Computed properties of MgGa3O (Pm-3m)

MgGa3O was built from MgSc3O (Pm-3m; itself a constructed crystal) by replacing Sc by Ga.

How was it computed?
We optimised the atoms and lattice with plane-wave r2SCAN in our DFT code, keeping the symmetry. We then ran RPA@r2SCAN (VASP) on the result. For comparison we relaxed it with the hybrid HSE06 (our DFT code) and PBEsol (our DFT code).

Computing times, on virtual CPUs of a shared AMD EPYC server
Method | k-points | One run
r2SCAN (our DFT code) | 9×9×9 | 20 s on 1 CPU
r2SCAN (VASP) | 9×9×9 | not given
PBEsol (our DFT code) | 9×9×9 | 15 s on 1 CPU
r2SCAN+rVV10 (our DFT code) | 9×9×9 | 14 s on 1 CPU
TM (VASP) | 9×9×9 | not given
HSE06 (our DFT code) | 7×7×7 | 50 s on 2 CPUs
RPA@r2SCAN (VASP) | n/a | not given
One run is the wall time to compute the 5-atom cell from scratch, at fixed geometry with those k-points, plus any analysis of its bands, orbitals and charges, which differs between methods. The RPA's time for a cell covers about twenty starts of its program, on the primitive cell and several k-meshes, which count as one run.

A machine-learned potential finds that this structure, once disturbed, distorts and gains at least 406 meV per atom. The RPA's numerical error is about 5 meV per atom in a crystal with a clear gap and 15 in one without, or at times three times that, so it doesn't resolve smaller differences. HSE06 tends to make a metal's bands too wide and its moments too large, so a GGA is often nearer to measurement. The density of states is a broadened average over interpolated bands, and can be 20% or more from the value at the Fermi level itself.

What does the calculation predict?
Property | r2SCAN | HSE06 | PBEsol | RPA@r2SCAN
Formation energy (eV/atom) | −0.121 | −0.106 | −0.208 | −0.162
Volume per atom (Å³) | 17.37 | 17.78 | 17.31 | n/a
Density of states at E_F (states/eV per atom) | 0.40 | 0.29 | 0.44 | n/a
Highest phonon at Γ (cm⁻¹) | 165 | 160 | 164 | n/a

It has no band gap in r2SCAN, and the states at the Fermi level are mainly Ga p, Ga s and O p. It has none in HSE06 either. The machine-learned potential MACE-MPA-0 disagrees on the formation energy, giving −0.415 eV/atom.

What is known of its stability?
At 0 K, r2SCAN finds it unstable, with imaginary vibration at the zone centre (down to 238i cm⁻¹).

Where are the atoms?
{"space_group": "Pm-3m (No. 221)", "abc_angstrom": [4.429, 4.429, 4.429], "angles": [90, 90, 90], "sites": [["O", "1b", 0.5, 0.5, 0.5], ["Mg", "1a", 0, 0, 0], ["Ga", "3c", 0, 0.5, 0.5]]}